Relaxed structures from a DFT study of C at the coincidence interface of Ir(111) with Ta-terminated WC-type TaN(0001)

They can include metastable forms and reference structures, such as a clean host or a free molecule. Learned potentials proposed many of the starting structures, and made any amorphous part.

A periodic cell (CIr96N39Ta52), relaxed in r2SCAN with the first 42 atoms held:
188
Lattice="10.8748 0 0 -5.4374 9.4178 0 -5.4374 3.1393 24.319" pbc="T T T"
N 0.795 2.905 20.418
N 3.692 3.577 20.423
N -1.303 5.081 20.423
N 1.629 5.771 20.401
N -6.347 6.482 20.418
N -0.437 7.926 20.418
N 2.497 8.655 20.423
N -4.267 4.31 20.462
N -3.405 7.219 20.454
N -5.475 9.406 20.454
N -2.546 10.105 20.454
N 0.405 10.814 20.462
N -7.564 11.607 20.462
Ta 5.283 3.018 21.908
Ta -2.583 3.983 21.908
Ta 0.355 4.648 21.879
Ta 3.238 5.229 21.879
Ta -4.751 5.972 21.906
Ta -1.693 6.804 21.905
Ta 1.294 7.435 21.879
Ta -6.691 8.131 21.905
Ta -3.809 8.91 21.89
Ta -0.793 9.563 21.906
Ta -8.689 10.312 21.908
Ta -5.882 11.196 21.906
Ta -3.043 11.796 21.905
Ir 1.629 5.771 24.042
Ir 0.355 3.316 24.122
Ir 3.125 3.526 24.098
Ir -1.063 5.597 24.098
Ir -6.483 5.896 24.122
Ir -5.123 8.137 24.125
Ir 0.139 8.101 24.122
Ir -8.05 8.189 24.098
Ir -2.482 8.158 24.125
Ir -3.821 10.435 24.125
Ir -3.694 5.772 24.177
Ir -6.584 10.38 24.177
Ir -1.148 10.579 24.177
Ir -2.432 3.304 24.312
Ir -5.079 3.487 24.312
Ir -9.352 10.521 24.312
Ir 3.051 1.828 2.122
Ir 0.31 1.922 2.127
Ir 5.755 1.851 2.09
Ir 8.454 1.906 2.086
Ir -1.096 4.244 2.094
Ir 1.676 4.221 2.078
Ir 4.37 4.191 2.09
Ir 7.058 4.215 2.091
Ir -2.483 6.569 2.127
Ir 0.279 6.565 2.083
Ir 2.996 6.598 2.074
Ir 5.67 6.564 2.129
Ir -1.03 8.897 2.131
Ir 1.68 8.955 2.091
Ir 4.385 8.985 2.124
Ir -3.786 8.932 2.195
Ir -1.047 1.122 4.311
Ir 1.671 1.113 4.342
Ir 4.399 1.088 4.325
Ir 7.114 1.098 4.304
Ir 5.729 3.448 4.301
Ir -2.414 3.471 4.3
Ir 0.315 3.48 4.303
Ir 3.023 3.457 4.304
Ir -3.797 5.805 4.32
Ir -1.049 5.817 4.312
Ir 1.67 5.812 4.291
Ir 4.356 5.797 4.302
Ir -5.146 8.159 4.343
Ir -2.405 8.157 4.348
Ir 0.326 8.152 4.314
Ir 3.026 8.161 4.307
Ir -1.031 2.69 6.494
Ir 1.675 2.697 6.534
Ir 4.376 2.699 6.523
Ir 7.107 2.693 6.485
Ir 3.034 5.043 6.548
Ir 5.749 5.042 6.513
Ir -2.38 5.055 6.505
Ir 0.345 5.058 6.528
Ir -3.758 7.388 6.536
Ir -1.021 7.403 6.54
Ir 1.679 7.393 6.547
Ir 4.389 7.365 6.531
Ir -5.123 9.736 6.524
Ir 3.034 9.726 6.504
Ir -2.403 9.756 6.537
Ir 0.314 9.756 6.522
Ir 8.487 1.894 8.625
Ir 0.334 1.884 8.714
Ir 5.745 1.949 8.711
Ir -3.726 4.295 8.671
Ir -0.974 4.266 8.677
Ir 4.419 4.298 8.75
Ir -2.361 6.642 8.725
Ir 4.396 8.941 8.715
Ir -3.746 8.963 8.735
Ir 1.651 8.984 8.737
Ir 3.034 1.915 8.753
Ir 1.706 4.262 8.773
Ir -5.076 6.626 8.767
Ir 0.329 6.632 8.784
Ir 3.044 6.627 8.778
Ir -1.053 9.008 8.751
Ir -2.33 3.545 10.751
Ir -6.422 10.5 10.839
Ir 1.656 10.602 10.849
Ir 5.844 3.604 10.93
Ir 0.437 3.424 11.049
Ir -3.621 5.844 11.008
Ir -0.948 5.77 11.032
Ir 0.302 8.246 11.019
Ir -1.024 10.661 11.023
Ir 3.166 3.579 11.12
Ir 4.411 5.948 11.106
Ir -5.088 8.182 11.063
Ir -2.363 8.231 11.075
Ir 2.935 8.213 11.068
Ir -3.764 10.525 11.053
Ir 1.701 5.819 11.179
C -2.312 2.026 12.023
Ta 2.35 2.364 13.293
Ta 5.236 2.986 13.3
Ta -2.661 3.794 13.32
Ta 0.311 4.621 13.312
Ta 3.222 5.2 13.335
Ta -4.761 5.9 13.288
Ta -1.766 6.736 13.287
Ta 1.245 7.404 13.317
Ta 4.16 8.074 13.304
Ta -3.834 8.871 13.288
Ta -0.898 9.524 13.296
Ta -5.965 11.121 13.329
Ta 2.036 10.244 13.401
N -3.448 7.175 14.734
N -2.594 10.08 14.744
N -2.183 2.115 14.805
N 0.754 2.857 14.775
N 3.662 3.543 14.785
N -4.3 4.271 14.761
N -1.365 5.017 14.763
N 1.591 5.731 14.795
N 4.507 6.444 14.785
N -0.488 7.882 14.771
N 2.455 8.595 14.803
N -5.513 9.368 14.753
N 0.338 10.769 14.776
Ta 2.433 2.354 16.17
Ta 5.358 3.071 16.176
Ta -2.597 3.811 16.185
Ta 0.333 4.533 16.174
Ta 3.269 5.249 16.183
Ta -4.686 5.977 16.169
Ta -1.76 6.701 16.162
Ta 1.182 7.422 16.18
Ta -6.76 8.156 16.177
Ta -3.841 8.88 16.16
Ta -0.91 9.592 16.171
Ta 2.019 10.322 16.207
Ta -5.93 11.059 16.184
N 0.77 2.851 17.603
N 3.7 3.562 17.605
N -4.257 4.296 17.61
N -1.335 5.027 17.601
N 1.604 5.746 17.6
N -6.338 6.473 17.604
N -3.42 7.197 17.599
N -0.488 7.918 17.599
N 2.453 8.648 17.613
N -5.498 9.377 17.606
N -2.573 10.09 17.601
N 0.353 10.814 17.615
N -7.594 11.553 17.62
Ta 5.379 3.091 19.045
Ta -2.575 3.836 19.046
Ta 0.358 4.559 19.022
Ta 3.287 5.269 19.024
Ta -4.668 5.996 19.036
Ta -1.737 6.727 19.03
Ta 1.206 7.448 19.024
Ta -6.741 8.178 19.036
Ta -3.82 8.899 19.036
Ta -0.885 9.614 19.037
Ta -5.909 11.085 19.041
Ta -2.982 11.79 19.033
Ta 2.046 10.35 19.051

A periodic cell (CIr96N39Ta52), relaxed in r2SCAN with the first 42 atoms held:
188
Lattice="10.8748 0 0 -5.4374 9.4178 0 -5.4374 3.1393 24.319" pbc="T T T"
N 0.795 2.905 20.418
N 3.692 3.577 20.423
N -1.303 5.081 20.423
N 1.629 5.771 20.401
N -6.347 6.482 20.418
N -0.437 7.926 20.418
N 2.497 8.655 20.423
N -4.267 4.31 20.462
N -3.405 7.219 20.454
N -5.475 9.406 20.454
N -2.546 10.105 20.454
N 0.405 10.814 20.462
N -7.564 11.607 20.462
Ta 5.283 3.018 21.908
Ta -2.583 3.983 21.908
Ta 0.355 4.648 21.879
Ta 3.238 5.229 21.879
Ta -4.751 5.972 21.906
Ta -1.693 6.804 21.905
Ta 1.294 7.435 21.879
Ta -6.691 8.131 21.905
Ta -3.809 8.91 21.89
Ta -0.793 9.563 21.906
Ta -8.689 10.312 21.908
Ta -5.882 11.196 21.906
Ta -3.043 11.796 21.905
Ir 1.629 5.771 24.042
Ir 0.355 3.316 24.122
Ir 3.125 3.526 24.098
Ir -1.063 5.597 24.098
Ir -6.483 5.896 24.122
Ir -5.123 8.137 24.125
Ir 0.139 8.101 24.122
Ir -8.05 8.189 24.098
Ir -2.482 8.158 24.125
Ir -3.821 10.435 24.125
Ir -3.694 5.772 24.177
Ir -6.584 10.38 24.177
Ir -1.148 10.579 24.177
Ir -2.432 3.304 24.312
Ir -5.079 3.487 24.312
Ir -9.352 10.521 24.312
Ir 3.027 1.807 2.125
Ir 5.732 1.826 2.091
Ir 0.284 1.9 2.131
Ir 8.431 1.879 2.092
Ir -1.118 4.218 2.096
Ir 1.651 4.203 2.081
Ir 4.347 4.168 2.096
Ir 7.036 4.189 2.092
Ir -2.503 6.542 2.126
Ir 0.259 6.536 2.081
Ir 5.654 6.542 2.131
Ir 2.976 6.574 2.08
Ir -1.052 8.87 2.132
Ir 1.658 8.927 2.095
Ir 4.363 8.964 2.126
Ir -3.808 8.91 2.197
Ir 4.362 1.047 4.321
Ir -1.084 1.082 4.321
Ir 1.631 1.074 4.35
Ir 7.079 1.057 4.305
Ir -2.451 3.43 4.306
Ir 0.272 3.437 4.311
Ir 2.983 3.414 4.313
Ir 5.696 3.408 4.305
Ir -3.829 5.766 4.321
Ir -1.089 5.776 4.312
Ir 1.629 5.771 4.297
Ir 4.328 5.763 4.31
Ir -5.179 8.121 4.35
Ir -2.441 8.118 4.35
Ir 0.286 8.113 4.311
Ir 2.992 8.122 4.313
Ir -1.09 2.629 6.524
Ir 1.615 2.65 6.541
Ir 7.066 2.631 6.49
Ir 4.326 2.65 6.519
Ir -2.423 4.995 6.52
Ir 0.286 4.997 6.534
Ir 2.971 4.995 6.533
Ir 5.709 4.988 6.523
Ir -3.799 7.338 6.541
Ir -1.068 7.343 6.542
Ir 1.629 7.322 6.533
Ir 4.339 7.32 6.541
Ir -5.175 9.689 6.541
Ir -2.451 9.705 6.541
Ir 0.267 9.696 6.523
Ir 2.983 9.668 6.52
Ir 8.426 1.802 8.669
Ir 2.958 1.863 8.738
Ir 5.667 1.868 8.668
Ir -1.051 4.171 8.724
Ir 7.104 4.225 8.668
Ir 4.354 4.252 8.725
Ir -2.422 6.573 8.738
Ir -3.809 8.91 8.741
Ir 1.581 8.891 8.724
Ir 4.349 8.877 8.738
Ir 0.255 1.809 8.762
Ir 1.64 4.199 8.784
Ir 0.262 6.547 8.784
Ir 2.985 6.567 8.784
Ir 5.747 6.563 8.762
Ir -1.116 8.942 8.763
Ir -2.402 3.366 10.848
Ir 5.725 3.483 10.848
Ir 1.561 10.463 10.85
Ir -3.709 5.755 11.011
Ir -2.448 8.162 11.05
Ir -6.59 10.401 11.009
Ir -1.127 10.572 11.007
Ir 0.338 3.357 11.051
Ir 3.097 3.528 11.111
Ir -1.049 5.622 11.111
Ir 4.365 5.862 11.052
Ir -5.136 8.107 11.051
Ir 0.183 8.096 11.053
Ir 2.837 8.164 11.112
Ir -3.841 10.464 11.052
Ir 1.628 5.771 11.187
C 7.067 2.633 12.157
Ta -0.438 1.748 13.296
Ta 2.376 2.364 13.301
Ta 5.21 3.057 13.301
Ta -2.514 4.03 13.301
Ta 0.357 4.645 13.331
Ta 3.239 5.234 13.331
Ta -4.729 5.995 13.297
Ta -1.696 6.829 13.301
Ta 1.288 7.434 13.331
Ta -6.668 8.122 13.301
Ta -3.809 8.911 13.288
Ta -0.822 9.574 13.297
Ta 2.192 10.228 13.302
N -2.115 2.163 14.741
N -4.25 4.333 14.741
N -3.403 7.223 14.744
N -5.473 9.402 14.745
N -2.551 10.106 14.744
N 0.377 10.817 14.741
N 0.793 2.9 14.79
N 3.681 3.584 14.795
N -1.292 5.087 14.795
N 1.628 5.771 14.807
N 4.533 6.482 14.791
N -0.44 7.931 14.79
N 2.496 8.642 14.796
Ta 2.462 2.383 16.175
Ta 5.392 3.104 16.165
Ta -2.562 3.845 16.164
Ta 0.37 4.571 16.186
Ta 3.297 5.282 16.186
Ta -4.654 6.008 16.169
Ta -1.722 6.744 16.175
Ta 1.218 7.461 16.186
Ta -6.729 8.186 16.175
Ta -3.809 8.91 16.161
Ta -0.873 9.63 16.169
Ta 2.056 10.364 16.165
Ta -5.9 11.094 16.169
N 0.791 2.872 17.604
N 3.723 3.582 17.604
N -4.234 4.316 17.599
N -1.314 5.051 17.604
N 1.629 5.771 17.605
N -6.317 6.495 17.604
N -3.399 7.219 17.601
N -0.463 7.946 17.604
N 2.476 8.679 17.604
N -5.478 9.4 17.602
N -2.55 10.111 17.602
N 0.382 10.839 17.599
N -7.575 11.575 17.599
Ta 5.391 3.103 19.039
Ta -2.564 3.847 19.039
Ta 0.368 4.57 19.025
Ta 3.299 5.281 19.026
Ta -4.657 6.008 19.036
Ta -1.726 6.739 19.034
Ta 1.218 7.463 19.026
Ta -6.731 8.192 19.034
Ta -3.809 8.91 19.036
Ta -0.871 9.627 19.036
Ta -8.817 10.364 19.039
Ta -5.899 11.096 19.036
Ta -2.97 11.8 19.034

A periodic cell (CIr96N39Ta52), relaxed in r2SCAN with the first 42 atoms held:
188
Lattice="10.8748 0 0 -5.4374 9.4178 0 -5.4374 3.1393 24.319" pbc="T T T"
N 0.795 2.905 20.418
N 3.692 3.577 20.423
N -1.303 5.081 20.423
N 1.629 5.771 20.401
N -6.347 6.482 20.418
N -0.437 7.926 20.418
N 2.497 8.655 20.423
N -4.267 4.31 20.462
N -3.405 7.219 20.454
N -5.475 9.406 20.454
N -2.546 10.105 20.454
N 0.405 10.814 20.462
N -7.564 11.607 20.462
Ta 5.283 3.018 21.908
Ta -2.583 3.983 21.908
Ta 0.355 4.648 21.879
Ta 3.238 5.229 21.879
Ta -4.751 5.972 21.906
Ta -1.693 6.804 21.905
Ta 1.294 7.435 21.879
Ta -6.691 8.131 21.905
Ta -3.809 8.91 21.89
Ta -0.793 9.563 21.906
Ta -8.689 10.312 21.908
Ta -5.882 11.196 21.906
Ta -3.043 11.796 21.905
Ir 1.629 5.771 24.042
Ir 0.355 3.316 24.122
Ir 3.125 3.526 24.098
Ir -1.063 5.597 24.098
Ir -6.483 5.896 24.122
Ir -5.123 8.137 24.125
Ir 0.139 8.101 24.122
Ir -8.05 8.189 24.098
Ir -2.482 8.158 24.125
Ir -3.821 10.435 24.125
Ir -3.694 5.772 24.177
Ir -6.584 10.38 24.177
Ir -1.148 10.579 24.177
Ir -2.432 3.304 24.312
Ir -5.079 3.487 24.312
Ir -9.352 10.521 24.312
Ir 3.018 1.799 2.125
Ir 5.725 1.817 2.085
Ir 0.276 1.894 2.132
Ir 8.422 1.873 2.087
Ir -1.127 4.213 2.093
Ir 1.642 4.195 2.082
Ir 4.34 4.162 2.088
Ir 7.027 4.182 2.084
Ir -2.512 6.537 2.123
Ir 0.25 6.532 2.081
Ir 5.645 6.539 2.128
Ir 2.97 6.571 2.082
Ir -1.059 8.862 2.129
Ir 1.649 8.919 2.092
Ir 4.356 8.96 2.125
Ir -3.816 8.905 2.197
Ir 4.351 1.034 4.315
Ir 7.067 1.045 4.3
Ir -1.097 1.074 4.321
Ir 1.618 1.067 4.348
Ir -2.464 3.421 4.298
Ir 0.259 3.434 4.313
Ir 2.967 3.409 4.31
Ir 5.681 3.397 4.285
Ir -3.841 5.755 4.314
Ir -1.099 5.766 4.312
Ir 1.615 5.763 4.299
Ir 4.309 5.752 4.303
Ir -5.192 8.111 4.346
Ir -2.451 8.107 4.346
Ir 0.276 8.099 4.312
Ir 2.977 8.111 4.315
Ir -1.117 2.618 6.518
Ir 1.597 2.635 6.542
Ir 4.317 2.637 6.496
Ir 7.036 2.625 6.473
Ir -2.444 4.984 6.511
Ir 2.959 4.981 6.546
Ir 5.689 4.965 6.492
Ir -3.814 7.324 6.531
Ir -1.086 7.333 6.542
Ir 4.325 7.307 6.538
Ir -5.193 9.677 6.53
Ir -2.465 9.694 6.535
Ir 0.249 9.684 6.518
Ir 2.963 9.66 6.514
Ir 0.259 4.98 6.552
Ir 1.61 7.32 6.553
Ir 0.232 1.808 8.732
Ir 2.94 1.849 8.721
Ir 8.373 1.792 8.671
Ir 5.644 1.862 8.678
Ir -1.088 4.165 8.738
Ir 4.334 4.224 8.72
Ir 7.085 4.196 8.67
Ir 5.724 6.532 8.714
Ir -2.445 6.558 8.735
Ir -3.826 8.891 8.716
Ir 1.572 8.883 8.745
Ir 4.325 8.868 8.726
Ir 1.612 4.184 8.786
Ir 0.243 6.534 8.784
Ir 2.965 6.552 8.786
Ir -1.131 8.926 8.764
Ir 5.735 3.459 10.844
Ir -2.473 3.327 10.852
Ir -6.723 10.466 10.923
Ir 1.499 10.484 10.877
Ir 0.283 3.367 11.049
Ir -3.719 5.705 11
Ir 4.344 5.799 11.031
Ir -5.138 7.951 10.967
Ir -3.789 10.49 11.01
Ir -1.142 10.564 10.987
Ir 3.04 3.481 11.064
Ir -1.074 5.63 11.089
Ir -2.439 8.117 11.058
Ir 0.174 8.078 11.069
Ir 2.826 8.12 11.088
Ir 1.613 5.755 11.188
C -5.334 9.583 12.036
Ta 2.433 2.385 13.319
Ta 5.32 3.034 13.279
Ta -2.573 3.995 13.276
Ta 0.359 4.653 13.327
Ta 3.25 5.227 13.319
Ta -4.729 6.003 13.292
Ta -1.677 6.815 13.3
Ta 1.308 7.451 13.33
Ta -6.673 8.19 13.322
Ta -3.79 8.945 13.339
Ta -0.762 9.585 13.287
Ta 2.198 10.344 13.297
Ta -0.414 1.745 13.355
N -4.251 4.333 14.735
N 0.418 10.824 14.742
N -2.104 2.192 14.756
N 0.804 2.914 14.8
N 3.708 3.584 14.775
N -1.292 5.087 14.777
N 1.64 5.779 14.798
N 4.538 6.499 14.778
N -3.389 7.228 14.754
N -0.424 7.937 14.782
N 2.513 8.665 14.782
N -5.456 9.415 14.823
N -2.526 10.107 14.761
Ta 2.479 2.39 16.178
Ta 5.404 3.112 16.16
Ta -2.553 3.855 16.161
Ta 0.381 4.579 16.183
Ta 3.309 5.289 16.177
Ta -4.648 6.017 16.166
Ta -1.714 6.745 16.17
Ta 1.228 7.47 16.181
Ta -6.721 8.197 16.186
Ta -3.794 8.915 16.186
Ta -0.856 9.634 16.168
Ta 2.07 10.373 16.168
Ta -5.886 11.106 16.195
N 0.803 2.881 17.61
N 3.733 3.589 17.602
N -4.228 4.323 17.599
N -1.307 5.056 17.602
N 1.637 5.777 17.602
N -6.311 6.5 17.603
N -3.39 7.221 17.606
N -0.455 7.949 17.602
N 2.482 8.685 17.606
N -5.471 9.404 17.619
N -2.537 10.117 17.608
N 0.391 10.844 17.602
N -7.568 11.585 17.608
Ta 5.396 3.106 19.038
Ta -2.561 3.85 19.039
Ta 0.373 4.573 19.025
Ta 3.302 5.283 19.023
Ta -4.654 6.01 19.035
Ta -1.721 6.741 19.033
Ta 1.222 7.465 19.024
Ta -6.728 8.194 19.038
Ta -3.804 8.912 19.043
Ta -0.866 9.629 19.036
Ta -8.813 10.368 19.041
Ta -5.894 11.1 19.044
Ta -2.965 11.803 19.035

A periodic cell (CIr96N39Ta52), relaxed in r2SCAN with the first 42 atoms held:
188
Lattice="10.8748 0 0 -5.4374 9.4178 0 -5.4374 3.1393 24.319" pbc="T T T"
N 0.795 2.905 20.418
N 3.692 3.577 20.423
N -1.303 5.081 20.423
N 1.629 5.771 20.401
N -6.347 6.482 20.418
N -0.437 7.926 20.418
N 2.497 8.655 20.423
N -4.267 4.31 20.462
N -3.405 7.219 20.454
N -5.475 9.406 20.454
N -2.546 10.105 20.454
N 0.405 10.814 20.462
N -7.564 11.607 20.462
Ta 5.283 3.018 21.908
Ta -2.583 3.983 21.908
Ta 0.355 4.648 21.879
Ta 3.238 5.229 21.879
Ta -4.751 5.972 21.906
Ta -1.693 6.804 21.905
Ta 1.294 7.435 21.879
Ta -6.691 8.131 21.905
Ta -3.809 8.91 21.89
Ta -0.793 9.563 21.906
Ta -8.689 10.312 21.908
Ta -5.882 11.196 21.906
Ta -3.043 11.796 21.905
Ir 1.629 5.771 24.042
Ir 0.355 3.316 24.122
Ir 3.125 3.526 24.098
Ir -1.063 5.597 24.098
Ir -6.483 5.896 24.122
Ir -5.123 8.137 24.125
Ir 0.139 8.101 24.122
Ir -8.05 8.189 24.098
Ir -2.482 8.158 24.125
Ir -3.821 10.435 24.125
Ir -3.694 5.772 24.177
Ir -6.584 10.38 24.177
Ir -1.148 10.579 24.177
Ir -2.432 3.304 24.312
Ir -5.079 3.487 24.312
Ir -9.352 10.521 24.312
Ir 2.98 1.777 2.129
Ir 5.688 1.79 2.092
Ir 8.38 1.845 2.09
Ir 0.232 1.873 2.133
Ir 4.304 4.138 2.088
Ir -1.171 4.186 2.089
Ir 1.602 4.172 2.083
Ir 6.988 4.157 2.085
Ir -2.547 6.51 2.114
Ir 0.214 6.504 2.076
Ir 2.938 6.549 2.085
Ir 5.612 6.518 2.123
Ir -1.095 8.833 2.127
Ir 1.612 8.891 2.098
Ir 4.32 8.939 2.124
Ir -3.852 8.88 2.192
Ir -1.159 1.035 4.327
Ir 1.558 1.023 4.342
Ir 4.291 0.989 4.315
Ir 7.007 1.004 4.305
Ir -2.526 3.38 4.303
Ir 0.192 3.398 4.309
Ir 2.912 3.369 4.305
Ir 5.624 3.357 4.301
Ir -3.901 5.715 4.309
Ir -1.166 5.729 4.298
Ir 1.556 5.727 4.294
Ir 4.256 5.718 4.302
Ir -5.248 8.073 4.343
Ir -2.51 8.058 4.329
Ir 0.216 8.058 4.308
Ir 2.921 8.077 4.319
Ir -1.198 2.566 6.528
Ir 1.506 2.586 6.513
Ir 4.236 2.571 6.491
Ir 6.971 2.558 6.496
Ir -2.534 4.927 6.513
Ir 0.149 4.936 6.524
Ir 2.872 4.941 6.515
Ir 5.618 4.927 6.504
Ir -3.892 7.276 6.531
Ir -1.174 7.277 6.54
Ir 4.253 7.266 6.54
Ir -5.269 9.628 6.535
Ir -2.547 9.626 6.521
Ir 0.178 9.618 6.514
Ir 2.89 9.606 6.526
Ir 1.531 7.27 6.555
Ir 4.213 4.162 8.646
Ir 0.124 1.746 8.732
Ir 8.288 1.714 8.709
Ir 2.831 1.783 8.674
Ir 5.548 1.755 8.668
Ir 6.964 4.111 8.684
Ir 1.477 4.153 8.69
Ir -2.556 6.473 8.742
Ir -3.931 8.838 8.74
Ir -1.215 4.088 8.764
Ir 0.144 6.466 8.779
Ir 2.874 6.501 8.78
Ir 5.62 6.476 8.76
Ir -1.24 8.835 8.755
Ir 1.487 8.82 8.756
Ir 4.245 8.817 8.753
Ir 2.732 3.29 10.792
Ir 5.586 3.309 10.782
Ir -2.632 3.221 10.916
Ir -1.299 10.426 10.93
Ir 1.346 10.372 10.95
Ir 0.123 3.284 11.041
Ir -3.856 5.597 10.984
Ir 4.237 5.723 10.976
Ir -2.595 8.02 11.029
Ir -6.731 10.319 11.047
Ir -1.192 5.554 11.132
Ir -5.269 8.001 11.064
Ir 0.028 7.984 11.14
Ir 2.754 8.051 11.082
Ir -4 10.377 11.083
Ir 1.49 5.724 11.168
C 4.137 3.928 12.009
Ta -0.345 1.784 13.281
Ta 2.639 2.437 13.27
Ta -2.475 4.037 13.291
Ta 0.402 4.663 13.32
Ta -4.631 6.12 13.315
Ta -1.615 6.879 13.313
Ta 1.332 7.477 13.334
Ta -6.652 8.218 13.296
Ta -3.708 8.973 13.293
Ta -0.681 9.651 13.291
Ta 2.266 10.38 13.296
Ta 5.549 3.122 13.39
Ta 3.321 5.319 13.407
N -2.034 2.228 14.742
N -5.403 9.45 14.731
N -2.465 10.153 14.738
N 0.882 2.931 14.753
N 3.805 3.633 14.808
N -4.158 4.389 14.781
N -1.225 5.128 14.787
N 1.675 5.816 14.814
N 4.586 6.54 14.797
N -3.33 7.274 14.766
N -0.375 7.982 14.79
N 2.546 8.712 14.788
N 0.484 10.863 14.781
Ta 2.53 2.42 16.166
Ta 5.459 3.144 16.204
Ta -2.495 3.886 16.173
Ta 0.431 4.601 16.177
Ta 3.353 5.32 16.206
Ta -4.599 6.051 16.183
Ta -1.667 6.779 16.179
Ta 1.267 7.502 16.188
Ta -6.681 8.23 16.174
Ta -3.754 8.949 16.163
Ta -0.815 9.668 16.172
Ta 2.119 10.401 16.174
Ta -5.833 11.131 16.158
N 0.837 2.895 17.595
N 3.761 3.607 17.613
N -4.189 4.348 17.616
N -1.269 5.077 17.605
N 1.664 5.796 17.608
N -6.279 6.526 17.611
N -3.359 7.247 17.607
N -0.425 7.973 17.606
N 2.514 8.704 17.605
N -5.439 9.426 17.599
N -2.511 10.138 17.601
N 0.423 10.861 17.615
N -7.528 11.602 17.603
Ta 5.412 3.115 19.05
Ta -2.541 3.86 19.043
Ta 0.39 4.581 19.023
Ta 3.317 5.293 19.031
Ta -4.637 6.023 19.042
Ta -1.705 6.752 19.036
Ta 1.237 7.475 19.027
Ta -6.712 8.206 19.035
Ta -3.789 8.924 19.036
Ta -0.851 9.64 19.039
Ta -8.795 10.377 19.044
Ta -5.877 11.109 19.033
Ta -2.951 11.811 19.032
